Relaxed surfaces of SrO2Li2 (P-3m1)

Miller indices refer to the conventional cell with roughly a = 3.5 Å, c = 5.6 Å. A slab's termination, or an adsorbate's site, needn't be the most stable one. Unless it was free, the lattice is the bulk crystal's, which may come from another functional.

A (01-11) slab (12 Li, 12 O and 6 Sr atoms), relaxed in r2SCAN+rVV10:
30
Lattice="3.4835 0 0 -1.7418 6.3924 0 0 0 30.1499" pbc="T T F"
Li 1.742 3.561 7.928
Sr 0 0.002 8.323
O 0 4.575 8.296
O 1.742 1.811 8.666
Li 0 2.863 9.209
Li 0 4.915 10.28
O 1.742 6.005 10.794
Sr 1.742 1.391 11.085
O 0 3.24 11.253
Li 1.742 4.332 11.736
Li 1.742 6.341 13.069
O 1.742 1.029 13.577
Sr 0 2.871 13.723
O 1.742 4.663 13.93
Li 0 5.747 14.498
Li 1.742 1.372 15.652
O 0 2.456 16.22
Sr 1.742 4.248 16.427
O 0 6.09 16.573
Li 0 0.778 17.08
Li 0 2.787 18.413
O 1.742 3.879 18.897
Sr 0 5.728 19.065
O 0 1.114 19.356
Li 1.742 2.204 19.869
Li 1.742 4.256 20.941
O 0 5.307 21.484
Sr 0 0.725 21.827
O 1.742 2.544 21.854
Li 0 3.558 22.222

A (0001) slab (6 Li, 6 O and 3 Sr atoms), relaxed in r2SCAN+rVV10:
15
Lattice="3.4835 0 0 -1.7418 3.0168 0 0 0 31.1105" pbc="T T F"
Li 0 2.011 7.738
O 1.742 1.006 8.386
Sr 0 0 9.916
O 0 2.011 11.43
Li 1.742 1.006 12.136
Li 0 2.011 13.334
O 1.742 1.006 14.042
Sr 0 0 15.555
O 0 2.011 17.068
Li 1.742 1.006 17.777
Li 0 2.011 18.974
O 1.742 1.006 19.681
Sr 0 0 21.195
O 0 2.011 22.725
Li 1.742 1.006 23.372

A (01-11) slab (16 Li, 16 O and 8 Sr atoms), relaxed in r2SCAN+rVV10 with the first 10 atoms held:
40
Lattice="3.4835 0 0 -1.7418 6.3924 0 0 0 35.4694" pbc="T T F"
Li 1.742 1.365 15.679
O 0 2.463 16.232
Sr 1.742 4.271 16.405
O 0 6.08 16.577
Li 0 0.785 17.13
Li 0 2.789 18.339
O 1.742 3.887 18.892
Sr 0 5.695 19.065
O 0 1.111 19.237
Li 1.742 2.209 19.79
Li 1.742 3.567 7.939
Sr 0 0.006 8.336
O 0 4.581 8.309
O 1.742 1.815 8.676
Li 0 2.873 9.224
Li 0 4.923 10.304
O 1.742 6.009 10.814
Sr 1.742 1.399 11.091
O 0 3.241 11.263
Li 1.742 4.333 11.756
Li 1.742 6.341 13.056
O 1.742 1.03 13.579
Sr 0 2.861 13.734
O 1.742 4.663 13.921
Li 0 5.752 14.486
Li 1.742 4.215 20.983
O 0 5.303 21.548
Sr 0 0.713 21.735
O 1.742 2.544 21.89
Li 0 3.625 22.414
Li 0 5.634 23.713
O 0 0.333 24.207
Sr 1.742 2.175 24.379
O 0 3.957 24.655
Li 1.742 5.044 25.165
Li 0 0.701 26.245
O 1.742 1.759 26.794
Sr 0 3.568 27.134
O 1.742 5.385 27.16
Li 1.742 0.007 27.53
